Relaxed point defects in LaMoN3 (C2/c)

Each is one defect in a periodic cell, named by the atoms that it adds and removes. Nearby atoms may have rearranged, and its site needn't be the most stable one. Unless it was free, the lattice is the bulk crystal's, which may come from another functional.

La in place of one N atom (La13Mo12N35, charge +2), loosely relaxed in r2SCAN:
60
Lattice="0 -10.099 0 -8.8716 0 -6.0096 7.3223 -5.0495 -5.982" pbc="T T T"
N -0.659 -6.139 -11.035
La -1.911 -8.19 -10.569
La -2.088 -14.19 -10.442
N -0.499 -12.342 -10.283
N -3.469 -6.153 -10.002
N -3.402 -12.279 -9.494
N -4.463 -9.678 -9.063
N 1.395 -4.997 -8.912
N -1.405 -7.86 -8.154
N 3.911 -8.925 -8.105
N -1.415 -3.98 -7.989
La -1.106 -11.461 -7.881
La 2.543 -6.94 -7.598
La -2.976 -6.027 -7.634
Mo -6.267 -4.411 -7.565
Mo 4.719 -14.287 -7.476
La 2.666 -11.027 -7.479
Mo -5.392 -8.93 -7.518
Mo 0.302 -4.197 -7.532
La -4.261 -12.047 -7.183
N 0.809 -12.604 -7.055
N -4.76 -7.44 -6.863
N 0.977 -9 -6.826
N -4.611 -4.294 -6.839
Mo -0.709 -8.365 -6.593
N -7.512 -5.089 -6.305
N 5.657 -10.321 -5.99
N -5.296 -10.114 -6.014
N 0.532 -5.167 -5.958
N 3.566 -4.741 -6.038
N -1.907 -9.673 -5.77
N -2.322 -2.334 -5.445
N 3.172 -7.492 -5.283
N -2.383 -6.397 -5.306
N 3.038 -11.418 -5.023
Mo -0.678 -6.087 -4.715
Mo -6.776 -5.966 -4.742
Mo 3.689 -5.964 -4.582
Mo -6.226 -0.888 -4.551
Mo -1.697 -11.021 -4.497
La -3.885 -8.238 -4.509
La -3.566 -4.244 -4.497
La 1.45 -3.199 -4.536
Mo 4.687 -10.958 -4.431
La 1.747 -9.25 -4.438
N -5.425 -2.437 -4.312
N -0.095 -7.646 -4.129
N 0.055 -11.254 -3.978
N -5.132 -6.108 -3.894
N 2.478 -5.328 -3.202
N -0.832 -4.905 -3.155
N -2.756 -10.448 -2.942
N -3.008 -7.653 -2.19
N 1.756 -8.755 -2.04
N 2.299 -2.684 -1.99
La 0.124 -6.974 -1.608
Mo -1.698 -4.147 -1.565
La 0.508 -0.934 -1.529
N -1.038 -2.641 -0.923
N -0.895 -9.064 -0.85

La in place of one N atom (La13Mo12N35, charge +4, atomic moments summing to 1.3 μB), loosely relaxed in r2SCAN:
60
Lattice="0 -10.099 0 -8.8716 0 -6.0096 7.3223 -5.0495 -5.982" pbc="T T T"
N -0.829 -6.284 -10.972
La -2.394 -4.306 -10.471
La -2.415 -8.253 -10.425
Mo 0.543 -9.699 -10.248
N -3.71 -12.532 -9.902
N -3.612 -6.276 -9.82
N 1.112 -4.903 -9.207
N -0.921 -10.08 -9.109
N -4.184 -9.854 -9.013
N -1.624 -3.955 -8.157
N 3.848 -8.834 -8.093
N -1.352 -7.571 -7.83
La -2.985 -12.021 -7.57
Mo 0.127 -4.162 -7.645
Mo 4.72 -14.383 -7.46
La 2.63 -11.027 -7.486
Mo -5.277 -9.248 -7.492
La 2.331 -6.967 -7.481
La -3.203 -6.018 -7.459
Mo -6.242 -4.31 -7.478
Mo -0.703 -9.139 -7.422
N 0.811 -12.692 -7.263
N 1.055 -8.999 -6.949
N -4.528 -3.998 -6.923
N -4.577 -7.904 -6.442
N -5.625 -10.638 -6.232
N 5.561 -10.305 -6.064
N 0.486 -5.157 -6.031
N -7.327 -5.143 -5.989
N -1.676 -9.907 -5.907
N 3.63 -4.818 -5.938
N -2.06 -2.516 -5.303
N 3.029 -7.536 -5.206
N -2.39 -5.913 -5.176
N 2.826 -11.193 -5.063
La -6.359 -7.776 -4.844
La -2.868 -8.197 -4.556
Mo -0.684 -5.779 -4.624
Mo -6.436 -1.154 -4.599
Mo -1.534 -11.144 -4.466
Mo 4.546 -10.994 -4.53
La 1.402 -9.144 -4.474
Mo 3.572 -6.028 -4.471
La -3.671 -3.978 -4.493
La 1.562 -3.186 -4.546
N -0.385 -7.438 -3.99
N -5.951 -2.913 -4.039
N 0.163 -11.293 -3.886
N -5.451 -5.849 -3.884
N -2.681 -10.425 -3.048
N 2.505 -5.392 -3.022
N -0.692 -4.735 -3.044
N -2.954 -7.708 -2.131
N 2.013 -2.814 -2.128
N 1.93 -8.772 -1.972
La -0.085 -6.936 -1.566
Mo -1.76 -4.023 -1.549
La 0.651 -0.979 -1.451
N -0.898 -9.144 -0.893
N -1.169 -2.541 -0.816

La in place of one N atom (La13Mo12N35, charge +6), loosely relaxed in r2SCAN:
60
Lattice="0 -10.099 0 -8.8716 0 -6.0096 7.3223 -5.0495 -5.982" pbc="T T T"
N -0.773 -6.041 -10.951
N -0.417 -12.717 -10.92
La -2.354 -14.121 -10.604
La -1.773 -8.316 -10.567
Mo 0.269 -11.173 -10.381
N -3.587 -6.229 -9.969
N -3.909 -12.387 -9.78
N -0.85 -10.417 -9.001
N -4.326 -9.7 -8.893
N 1.34 -4.873 -8.834
N 3.901 -8.945 -8.193
N -1.252 -7.751 -8.188
N 3.503 -13.147 -7.996
N -6.499 -2.671 -7.847
Mo -5.525 -9.008 -7.552
La 2.402 -7.18 -7.568
La -3.173 -6.468 -7.596
Mo 4.654 -14.505 -7.524
La 2.58 -10.901 -7.47
Mo -0.734 -9.287 -7.493
La -4.071 -11.854 -7.362
Mo -6.081 -4.368 -7.402
Mo 1.829 -4.076 -7.241
N -4.29 -4.225 -7.065
N 0.942 -12.668 -6.995
N 1.001 -9.073 -6.993
La -1.174 -3.685 -6.921
N -4.985 -7.513 -6.743
N 3.467 -5.038 -6.172
N 5.633 -10.291 -6.014
N -5.398 -10.2 -6.037
N -7.214 -5.002 -5.952
N 0.711 -4.995 -5.876
N -1.724 -9.688 -5.811
N -2.088 -5.558 -5.48
N -2.392 -2.41 -5.471
N 3.006 -7.621 -5.091
N 2.823 -11.016 -5.022
Mo -1.707 -11.07 -4.567
La -3.945 -4.22 -4.568
Mo 4.523 -10.798 -4.474
La 1.125 -9.104 -4.532
La -4.127 -8.359 -4.49
Mo 3.565 -6.092 -4.471
Mo -0.53 -5.703 -4.505
Mo -6.359 -0.845 -4.506
La 1.769 -2.96 -4.205
N -5.723 -2.432 -4.146
N -0.034 -11.348 -3.94
N -5.277 -6.271 -3.913
N -0.33 -7.32 -3.844
N -2.789 -10.518 -3.059
N 2.512 -5.343 -2.985
N -0.529 -4.669 -2.922
N 1.654 -8.9 -2.112
Mo -1.721 -4.047 -1.534
La 0.387 -6.853 -1.436
La 0.502 -0.944 -1.436
N -1.038 -8.981 -0.935
N -1.186 -2.525 -0.832

La in place of one N atom (La13Mo12N35, charge -2), loosely relaxed in r2SCAN:
60
Lattice="0 -10.099 0 -8.8716 0 -6.0096 7.3223 -5.0495 -5.982" pbc="T T T"
N -0.858 -6.398 -10.992
La -2.126 -14.237 -10.463
Mo -0.01 -10.772 -10.416
La -2.327 -8.246 -10.404
N -3.738 -12.625 -9.904
N -3.54 -6.126 -9.89
N -1.15 -10.277 -8.972
N -4.156 -9.975 -8.986
N 0.991 -4.939 -8.986
N 3.879 -8.965 -8.097
N -1.668 -3.955 -8.052
N -1.536 -7.631 -8.004
La -2.869 -11.951 -7.556
Mo -5.301 -9.209 -7.558
Mo 4.699 -14.27 -7.464
La 2.491 -11.01 -7.547
Mo -0.774 -9.151 -7.474
La 2.394 -6.914 -7.524
La -3.197 -5.931 -7.502
Mo -6.242 -4.15 -7.519
Mo 0.082 -4.123 -7.524
N 0.765 -12.663 -6.993
N 0.994 -8.952 -6.981
N -4.52 -3.911 -6.943
N -4.509 -7.811 -6.657
N -7.374 -4.939 -6.203
N -5.691 -10.378 -6.13
N 3.551 -4.874 -6.053
N 5.655 -10.3 -5.972
N -1.689 -10.036 -5.958
N 0.48 -5.187 -5.943
N -2.234 -2.59 -5.196
N 2.852 -11.18 -5.108
N 3.101 -7.56 -5.146
N -2.362 -5.887 -5.143
La 1.371 -9.174 -4.574
La -5.798 -8.156 -4.6
La -2.681 -8.218 -4.574
Mo -0.677 -5.752 -4.553
La -4.023 -4.044 -4.552
La 1.586 -3.154 -4.56
Mo 4.576 -11.043 -4.521
Mo 3.622 -5.984 -4.5
Mo -6.451 -1.124 -4.536
Mo -1.584 -11.207 -4.446
N -0.396 -7.476 -4.018
N 0.14 -11.33 -3.904
N -5.604 -5.813 -3.859
N -5.522 -2.468 -3.776
N 2.518 -5.335 -3.069
N -2.611 -10.375 -3
N -0.555 -4.754 -2.951
N -3.268 -7.724 -2.256
N 1.913 -8.796 -2.179
N 2.017 -2.637 -2.214
La 0.475 -6.797 -1.613
Mo -1.739 -4.097 -1.526
La 0.589 -0.927 -1.44
N -0.919 -8.922 -0.897
N -1.197 -2.556 -0.872

La in place of one N atom (La13Mo12N35, charge +3, atomic moments summing to 0.8 μB), loosely relaxed in r2SCAN:
60
Lattice="0 -10.099 0 -8.8716 0 -6.0096 7.3223 -5.0495 -5.982" pbc="T T T"
N -0.658 -6.142 -11.034
La -1.905 -8.183 -10.553
La -2.083 -14.192 -10.457
N -0.514 -12.315 -10.255
N -3.465 -6.155 -10.01
N -3.419 -12.294 -9.498
N -4.468 -9.69 -9.052
N 1.403 -4.993 -8.917
N 3.903 -8.948 -8.101
N -1.408 -7.854 -8.115
N -1.41 -3.993 -8.007
La -1.13 -11.517 -7.895
La 2.574 -6.938 -7.611
La -3.009 -6.013 -7.646
Mo -6.277 -4.413 -7.565
Mo 4.719 -14.283 -7.482
La 2.651 -11.036 -7.488
Mo -5.394 -8.931 -7.512
Mo 0.3 -4.222 -7.541
La -4.286 -12.047 -7.191
N 0.801 -12.644 -7.056
N -4.76 -7.443 -6.85
N 0.948 -8.994 -6.82
N -4.625 -4.289 -6.835
Mo -0.71 -8.334 -6.549
N -7.518 -5.091 -6.302
N 5.664 -10.31 -5.968
N -5.295 -10.114 -6.012
N 0.523 -5.224 -5.966
N 3.565 -4.747 -6.049
N -1.889 -9.667 -5.787
N -2.3 -2.32 -5.456
N 3.171 -7.495 -5.293
N -2.332 -6.366 -5.337
N 3.036 -11.41 -5.033
Mo -6.774 -5.961 -4.742
Mo -0.672 -6.017 -4.665
Mo 3.692 -5.969 -4.591
Mo -6.226 -0.889 -4.552
Mo -1.686 -11.017 -4.496
La -3.887 -8.231 -4.516
La -3.587 -4.225 -4.505
La 1.486 -3.196 -4.535
Mo 4.682 -10.962 -4.424
La 1.762 -9.254 -4.429
N -5.424 -2.436 -4.314
N -0.076 -7.612 -4.185
N 0.06 -11.259 -3.978
N -5.12 -6.109 -3.91
N 2.49 -5.331 -3.202
N -0.797 -4.917 -3.101
N -2.756 -10.446 -2.959
N -3.019 -7.655 -2.199
N 1.754 -8.763 -2.04
N 2.289 -2.687 -1.999
La 0.153 -6.978 -1.605
Mo -1.712 -4.148 -1.533
La 0.504 -0.942 -1.526
N -0.897 -9.062 -0.862
N -1.078 -2.629 -0.914

La in place of one N atom (La13Mo12N35, charge +5, atomic moments summing to 0.8 μB), loosely relaxed in r2SCAN:
60
Lattice="0 -10.099 0 -8.8716 0 -6.0096 7.3223 -5.0495 -5.982" pbc="T T T"
N -0.826 -6.321 -10.97
La -2.425 -8.264 -10.423
La -2.399 -4.388 -10.416
Mo 0.551 -9.686 -10.23
N -3.645 -12.514 -9.92
N -3.63 -6.288 -9.807
N 1.086 -4.852 -9.266
N -0.915 -10.076 -9.113
N -4.206 -9.855 -9.005
N 3.846 -8.828 -8.098
N -1.634 -3.956 -8.142
N -1.375 -7.58 -7.814
Mo 0.127 -4.146 -7.662
La -2.982 -12.03 -7.561
La 2.641 -11.031 -7.483
Mo -5.294 -9.266 -7.482
La 2.336 -6.962 -7.484
Mo -6.251 -4.32 -7.485
Mo 4.766 -14.376 -7.419
Mo -0.706 -9.143 -7.417
La -3.24 -6.042 -7.439
N 0.798 -12.67 -7.292
N 1.055 -8.995 -6.96
N -4.542 -4.006 -6.925
N -4.627 -7.924 -6.38
N -5.653 -10.674 -6.269
N 5.56 -10.29 -6.076
N 0.5 -5.15 -6.054
N -7.326 -5.15 -5.964
N -1.671 -9.909 -5.89
N 3.643 -4.806 -5.926
N -2.048 -2.516 -5.296
N 3.029 -7.535 -5.214
N -2.388 -5.913 -5.19
N 2.847 -11.219 -5.069
La -6.405 -7.701 -4.873
Mo -0.682 -5.761 -4.657
La 1.561 -3.184 -4.56
Mo -6.435 -1.153 -4.614
Mo -1.523 -11.149 -4.455
Mo 4.561 -10.996 -4.535
La 1.417 -9.154 -4.483
La -2.857 -8.195 -4.516
Mo 3.559 -6.03 -4.472
La -3.657 -3.968 -4.503
N -0.385 -7.427 -4.021
N -5.931 -2.902 -4.027
N 0.179 -11.297 -3.896
N -5.44 -5.868 -3.899
N -0.709 -4.727 -3.071
N -2.63 -10.414 -3.005
N 2.486 -5.415 -3.019
N -2.884 -7.696 -2.097
N 2.009 -2.827 -2.138
N 1.923 -8.769 -1.96
La -0.152 -6.92 -1.656
Mo -1.764 -4.006 -1.557
La 0.638 -0.999 -1.463
N -0.854 -9.116 -0.821
N -1.18 -2.529 -0.812

La in place of one Mo atom (La13Mo11N36, charge -3), loosely relaxed in r2SCAN:
60
Lattice="0 -10.099 0 -8.8716 0 -6.0096 7.3223 -5.0495 -5.982" pbc="T T T"
N -0.593 -6.251 -11.005
La -2.004 -14.224 -10.535
La -2.093 -8.236 -10.397
La 0.224 -11.087 -10.246
N -3.522 -6.284 -9.938
N -3.664 -12.514 -9.844
N -4.189 -9.816 -9.011
N 1.25 -4.865 -8.98
N -1.354 -10.235 -8.617
N 4.222 -12.776 -8.059
N -1.322 -7.507 -8.085
N -1.552 -3.846 -8.074
N 3.906 -8.842 -8.026
La -3.078 -5.898 -7.555
Mo 0.179 -4.097 -7.555
La -3.041 -11.89 -7.476
La 2.65 -11.019 -7.472
Mo -5.272 -9.157 -7.544
La 2.282 -6.931 -7.501
Mo -6.199 -4.168 -7.53
Mo 4.662 -14.367 -7.446
Mo -0.862 -9.066 -7.326
N 0.845 -12.664 -6.985
N 0.969 -9.051 -6.992
N -4.658 -7.636 -6.875
N -4.469 -3.967 -6.878
N -7.407 -4.762 -6.288
N -5.169 -10.392 -6.093
N 5.595 -10.333 -5.999
N 0.407 -5.201 -6.002
N 3.525 -4.828 -5.963
N -1.845 -9.653 -5.73
N -7.848 -7.766 -5.394
N 2.993 -7.528 -5.176
N -2.404 -6.15 -5.227
N -2.27 -2.365 -5.214
N 2.853 -11.246 -5.007
Mo -0.733 -5.915 -4.586
Mo 4.571 -11.001 -4.482
La 1.36 -9.206 -4.548
La -3.812 -8.118 -4.474
Mo 3.638 -6.023 -4.487
La -3.814 -4.142 -4.472
La 1.476 -3.188 -4.529
Mo -6.188 -0.933 -4.543
Mo -1.723 -10.995 -4.398
N 0.006 -11.232 -3.865
N -0.179 -7.45 -3.918
N -5.572 -2.462 -3.912
N -4.86 -6.161 -3.779
N 2.56 -5.329 -3.06
N -0.74 -4.736 -3.091
N -2.921 -10.46 -2.976
N 2.14 -2.623 -2.268
N 1.904 -8.985 -2.157
Mo -1.711 -4.088 -1.512
La 0.447 -6.99 -1.445
La 0.635 -0.997 -1.445
N -0.938 -9.199 -0.989
N -1.087 -2.602 -0.801

La in place of one Mo atom (La13Mo11N36, charge -2, atomic moments summing to 0.8 μB), loosely relaxed in r2SCAN:
60
Lattice="0 -10.099 0 -8.8716 0 -6.0096 7.3223 -5.0495 -5.982" pbc="T T T"
N -0.755 -12.858 -11.421
N -0.648 -6.166 -10.979
La -2.284 -4.23 -10.531
La -1.928 -8.299 -10.431
La 0.347 -11.466 -10.237
N -3.559 -6.396 -9.901
N -3.705 -12.466 -9.841
N -4.131 -9.783 -8.963
N 1.266 -4.759 -8.998
N -1.184 -10.261 -8.754
N 3.91 -8.772 -8.078
N -1.29 -7.559 -8.065
N -1.556 -3.831 -8.148
N 4.263 -12.761 -8.02
Mo 0.171 -4.051 -7.57
La -2.998 -11.899 -7.498
Mo -5.256 -9.121 -7.517
La 2.233 -6.921 -7.487
La -3.058 -5.943 -7.543
Mo -6.206 -4.243 -7.495
Mo 4.682 -14.375 -7.446
La 2.709 -10.956 -7.419
Mo -0.795 -9.135 -7.381
N 0.834 -12.61 -7.03
N 1.012 -9.053 -6.965
N -4.454 -3.984 -6.937
N -4.635 -7.641 -6.744
N -7.323 -4.87 -6.165
N -5.259 -10.43 -6.14
N 5.539 -10.299 -6.04
N 0.41 -5.156 -6.009
N 3.618 -4.828 -5.898
N -1.83 -9.765 -5.824
N 2.945 -7.546 -5.198
N -2.435 -5.997 -5.212
N -2.278 -2.426 -5.2
N 2.838 -11.176 -4.953
Mo -0.753 -5.84 -4.594
Mo 4.565 -10.932 -4.46
La 1.307 -9.181 -4.526
La -3.555 -8.077 -4.457
Mo 3.613 -6.083 -4.459
La -3.973 -4.073 -4.52
La 1.521 -3.179 -4.51
Mo -6.234 -0.856 -4.533
Mo -1.709 -11.046 -4.418
N -0.315 -7.438 -3.967
N 0.013 -11.264 -3.865
N -5.652 -2.387 -3.884
N -4.841 -6.164 -3.736
N -2.895 -10.398 -3.024
N 2.526 -5.404 -3.025
N -0.668 -4.751 -3.039
N 2.083 -2.716 -2.228
N 1.93 -8.888 -2.142
La 0.321 -6.898 -1.546
Mo -1.717 -4.028 -1.532
La 0.707 -0.973 -1.442
N -0.91 -9.214 -1.009
N -1.042 -2.573 -0.81

Mo in place of one N atom (La12Mo13N35, charge +1), loosely relaxed in r2SCAN:
60
Lattice="0 -10.099 0 -8.8716 0 -6.0096 7.3223 -5.0495 -5.982" pbc="T T T"
N -0.649 -6.101 -11.007
La -1.759 -8.258 -10.522
La -2.028 -14.111 -10.441
N -3.492 -6.18 -9.943
N -3.689 -12.458 -9.808
N 1.795 -11.252 -9.581
N 1.274 -4.834 -8.958
N -4.135 -9.798 -8.886
Mo -0.081 -11.435 -8.256
N -1.249 -13.182 -8.187
N -1.449 -7.879 -8.182
N 3.915 -8.796 -8.112
La 2.478 -6.846 -7.567
Mo 0.29 -3.989 -7.554
Mo -5.311 -9.078 -7.541
La -2.999 -6.142 -7.536
Mo -6.158 -4.232 -7.507
Mo 4.696 -14.341 -7.408
La -3.416 -11.925 -7.336
La 2.966 -10.996 -7.344
Mo -0.957 -9.325 -7.214
N 1.192 -12.648 -6.988
N 0.843 -9.634 -7.019
N -4.425 -4.105 -6.923
N -4.689 -7.582 -6.791
N -5.241 -10.316 -6.08
N 5.543 -10.325 -6.077
N -7.335 -4.794 -6.072
N 0.154 -5.098 -6.048
N 3.504 -4.76 -5.97
N -2.087 -9.814 -5.673
N -7.63 -7.705 -5.406
N 2.998 -7.463 -5.228
N -2.607 -6.156 -5.069
N -2.399 -2.51 -5.108
N 2.904 -11.166 -4.922
Mo -6.984 -6.18 -4.767
La 1.365 -9.184 -4.576
Mo -0.868 -5.873 -4.572
La -3.88 -8.301 -4.468
Mo 3.664 -5.98 -4.49
La -4.054 -4.179 -4.482
La 1.541 -3.16 -4.473
Mo -6.242 -0.872 -4.539
Mo 4.628 -10.914 -4.424
Mo -1.793 -11.127 -4.346
N -0.209 -7.411 -4.019
N -0.02 -11.287 -3.896
N -5.68 -2.425 -3.93
N 2.534 -5.293 -3.067
N -0.666 -4.826 -3.005
N -2.908 -0.43 -2.85
N 1.877 -8.898 -2.188
N -3.031 -7.753 -2.202
N 2.26 -2.634 -2.113
La 0.254 -6.97 -1.602
Mo -1.698 -4.03 -1.548
La 0.613 -0.915 -1.486
N -0.911 -9.111 -0.877
N -1.035 -2.569 -0.845

Mo in place of one N atom (La12Mo13N35, charge +3), loosely relaxed in r2SCAN:
60
Lattice="0 -10.099 0 -8.8716 0 -6.0096 7.3223 -5.0495 -5.982" pbc="T T T"
N -0.573 -6.339 -11.141
Mo 0.169 -10.925 -10.487
La -2.105 -8.262 -10.474
La -2.01 -4.222 -10.448
N -3.654 -12.489 -9.989
N -3.428 -6.181 -9.871
N 0.768 -14.301 -9.673
N 1.75 -7.167 -9.659
N -0.948 -10.351 -8.995
N -4.324 -9.814 -9.034
N 3.8 -9.003 -8.13
N 4.231 -12.731 -7.991
N -1.433 -7.727 -8.012
N -1.66 -3.991 -8.025
Mo 0.105 -4.057 -7.667
La 2.431 -11.072 -7.587
La -3.016 -12.025 -7.545
Mo -0.746 -9.242 -7.456
La -3.149 -6.007 -7.476
Mo -6.271 -4.203 -7.509
Mo 4.696 -14.328 -7.351
Mo -5.17 -9.354 -7.356
La 2.521 -7.006 -7.354
N -6.94 -8.761 -7.105
N 0.632 -12.63 -7.008
N 1.013 -9.02 -6.899
N -4.549 -3.988 -6.933
N 6.013 -7.584 -6.843
N -5.049 -10.87 -6.314
N -4.451 -7.969 -6.349
N 5.658 -10.3 -6.063
N 0.427 -5.196 -6.138
N -7.452 -4.845 -6.098
N -1.75 -9.909 -5.903
N 3.527 -4.911 -5.944
N 2.842 -11.197 -5.172
Mo -6.272 -7.975 -5.249
N -2.308 -2.523 -5.161
N -2.417 -5.836 -5.115
N 3.106 -7.582 -5.02
Mo -6.209 -0.855 -4.711
Mo 4.552 -10.969 -4.583
La 1.342 -9.182 -4.57
Mo -0.7 -5.737 -4.62
La 1.58 -3.191 -4.609
Mo -1.655 -11.14 -4.458
La -4.094 -3.963 -4.541
La -2.973 -8.106 -4.409
Mo 3.691 -6.028 -4.401
N -5.389 -6.296 -4.138
N 0.084 -11.318 -3.96
N -0.379 -7.398 -3.979
N 2.575 -5.424 -2.973
N -0.602 -4.718 -3.004
N -2.648 -10.35 -2.948
N 2.052 -2.701 -2.242
Mo -1.797 -4.072 -1.586
La 0.065 -6.84 -1.514
La 0.434 -1.049 -1.548
N -0.919 -9.074 -0.82

Mo in place of one N atom (La12Mo13N35, charge +5), loosely relaxed in r2SCAN:
60
Lattice="0 -10.099 0 -8.8716 0 -6.0096 7.3223 -5.0495 -5.982" pbc="T T T"
N -0.503 -12.569 -11.078
N -0.688 -6.036 -11.041
La -1.797 -8.232 -10.574
La -2.179 -14.169 -10.422
Mo 0.22 -11.113 -10.409
N -3.465 -6.265 -10.038
N -3.641 -12.29 -9.764
N -0.937 -10.305 -9.065
N 1.342 -4.712 -9.079
N -4.265 -9.637 -8.924
N 3.887 -8.923 -8.225
N -1.249 -7.703 -8.117
N -6.419 -2.665 -7.992
La -3.254 -6.564 -7.679
La 2.472 -6.98 -7.592
Mo 4.689 -14.298 -7.454
La -3.49 -11.688 -7.457
Mo -0.691 -9.266 -7.509
Mo -5.473 -9.108 -7.515
Mo -5.848 -4.247 -7.5
Mo 0.404 -4.017 -7.531
La 2.673 -11.014 -7.415
N -3.953 -4.105 -7.058
N 1.042 -9.069 -7.023
N 0.871 -12.61 -6.884
N -5.012 -7.597 -6.707
Mo -1.9 -4.144 -6.259
N -5.198 -10.354 -6.087
N 5.613 -10.249 -6.003
N 3.49 -4.781 -6.035
N -1.83 -9.915 -5.947
N 0.066 -4.974 -5.885
N -6.841 -4.857 -5.913
N -2.157 -2.672 -5.307
N 3.028 -7.48 -5.227
N -2.537 -5.816 -5.239
N 2.875 -11.17 -4.978
La 1.381 -9.103 -4.562
Mo 3.69 -5.995 -4.557
Mo -6.277 -0.842 -4.566
Mo -1.671 -11.048 -4.484
Mo 4.578 -10.809 -4.464
La -4.401 -4.264 -4.494
La -4.018 -8.334 -4.42
Mo -0.81 -5.885 -4.406
La 1.638 -3.158 -4.433
N -0.003 -11.23 -3.959
N -0.327 -7.503 -3.955
N -5.745 -2.391 -3.928
N -5.422 -6.372 -3.775
N -2.744 -10.388 -3.069
N 2.704 -5.286 -3.018
N -0.52 -4.894 -2.849
N -3.138 -7.718 -2.172
N 1.711 -8.965 -2.116
Mo -1.742 -4.088 -1.562
La 0.507 -0.941 -1.471
La 0.417 -6.95 -1.447
N -1.12 -2.585 -0.904
N -0.953 -9.046 -0.831

Mo in place of one N atom (La12Mo13N35, charge +7, atomic moments summing to 1.7 μB), loosely relaxed in r2SCAN:
60
Lattice="0 -10.099 0 -8.8716 0 -6.0096 7.3223 -5.0495 -5.982" pbc="T T T"
N -0.679 -6.197 -11.05
La -2.576 -8.117 -10.575
La -2.114 -14.199 -10.488
Mo 0.611 -9.894 -10.217
N -3.822 -12.544 -9.965
N -3.459 -5.949 -9.892
N -4.42 -9.877 -9.093
N 1.379 -5.235 -9.067
N -0.529 -10.652 -8.603
N -1.234 -7.765 -8.375
N 3.904 -8.994 -8.265
N -1.324 -3.824 -8.107
La -4.132 -12.158 -7.612
La 2.557 -10.987 -7.551
Mo 0.396 -4.481 -7.625
Mo 4.687 -14.313 -7.478
Mo -5.365 -9.138 -7.53
La 2.7 -7.02 -7.53
La -2.917 -6.174 -7.501
Mo -6.249 -4.464 -7.459
Mo -0.854 -12.174 -7.35
Mo -0.588 -9.072 -7.385
N 0.906 -12.877 -6.98
N 1.148 -8.842 -6.94
N -4.528 -4.348 -6.949
N -4.626 -7.7 -6.818
N -5.317 -10.47 -6.1
N 5.573 -10.314 -6.123
N 0.428 -5.537 -6.131
N 3.511 -4.843 -6.055
N -7.419 -5.051 -5.933
N -1.567 -9.439 -5.751
N -2.061 -2.162 -5.828
N 2.794 -11.23 -5.179
N 3.41 -7.543 -5.114
N -2.416 -6.214 -5.118
Mo 4.499 -10.997 -4.647
Mo -1.577 -10.864 -4.564
Mo -0.688 -6.009 -4.583
La -3.464 -4.043 -4.646
Mo -6.3 -1.232 -4.645
La 1.553 -9.078 -4.476
La -3.814 -8.287 -4.538
Mo 3.686 -5.922 -4.482
La 1.604 -3.219 -4.489
N -5.849 -3.036 -4.25
N -5.324 -5.873 -4.112
N 0.072 -11.199 -3.999
N -0.169 -7.485 -3.794
N -0.661 -4.715 -3.188
N -2.716 -10.399 -3.1
N 2.427 -5.393 -3.086
N -3.192 -7.735 -2.165
N 1.791 -8.852 -1.984
N 2.304 -2.781 -1.99
Mo -1.718 -4.122 -1.661
La 0.219 -6.953 -1.523
La 0.521 -0.978 -1.529
N -1.23 -2.575 -0.959
N -0.936 -9.05 -0.864

Mo in place of one N atom (La12Mo13N35, charge -1), loosely relaxed in r2SCAN:
60
Lattice="0 -10.099 0 -8.8716 0 -6.0096 7.3223 -5.0495 -5.982" pbc="T T T"
N -0.612 -6.136 -11.059
La -1.657 -8.372 -10.589
La -2.014 -14.15 -10.45
N -3.735 -12.499 -9.884
N -3.441 -6.127 -9.911
N 1.797 -11.372 -9.635
N -4.191 -9.867 -8.882
N 1.202 -4.904 -8.912
Mo -0.158 -11.615 -8.469
N -1.383 -8.05 -8.268
N -1.368 -13.402 -8.201
N 3.859 -8.765 -8.104
La -2.878 -6.198 -7.554
Mo -5.28 -9.097 -7.487
Mo -6.143 -4.229 -7.53
Mo 0.222 -4.052 -7.522
Mo 4.634 -14.294 -7.428
La -3.352 -11.932 -7.369
La 2.665 -10.865 -7.361
La 2.302 -6.929 -7.439
Mo -0.67 -9.409 -7.308
N 1.086 -12.643 -7.012
N -4.41 -4.143 -6.938
N 1.057 -8.926 -6.774
N -4.598 -7.588 -6.805
N -7.357 -4.787 -6.129
N -5.136 -10.289 -5.992
N 5.572 -10.286 -6.042
N 0.212 -5.151 -5.959
N 3.471 -4.794 -5.985
N -1.886 -9.854 -5.789
N -7.639 -7.764 -5.502
N 3.099 -7.491 -5.103
N -2.585 -6.15 -5.088
N -2.447 -2.48 -5.113
N 2.858 -11.146 -4.955
Mo -6.943 -6.249 -4.895
Mo 3.71 -5.957 -4.473
Mo -0.863 -5.866 -4.523
La -4.027 -4.17 -4.497
La 1.584 -3.151 -4.506
Mo -6.222 -0.898 -4.528
Mo -1.764 -11.085 -4.403
Mo 4.589 -10.934 -4.45
La 1.393 -9.112 -4.45
La -3.855 -8.242 -4.44
N -0.011 -11.306 -3.89
N -0.251 -7.395 -3.888
N -5.691 -2.469 -3.945
N 2.529 -5.244 -3.111
N -2.899 -10.349 -2.975
N -0.743 -4.781 -2.981
N 1.895 -8.891 -2.057
N -3.078 -7.641 -2.092
N 2.275 -2.611 -2.103
La 0.049 -6.946 -1.521
Mo -1.77 -4.003 -1.525
La 0.576 -0.928 -1.502
N -0.968 -9.128 -0.89
N -1.085 -2.539 -0.835
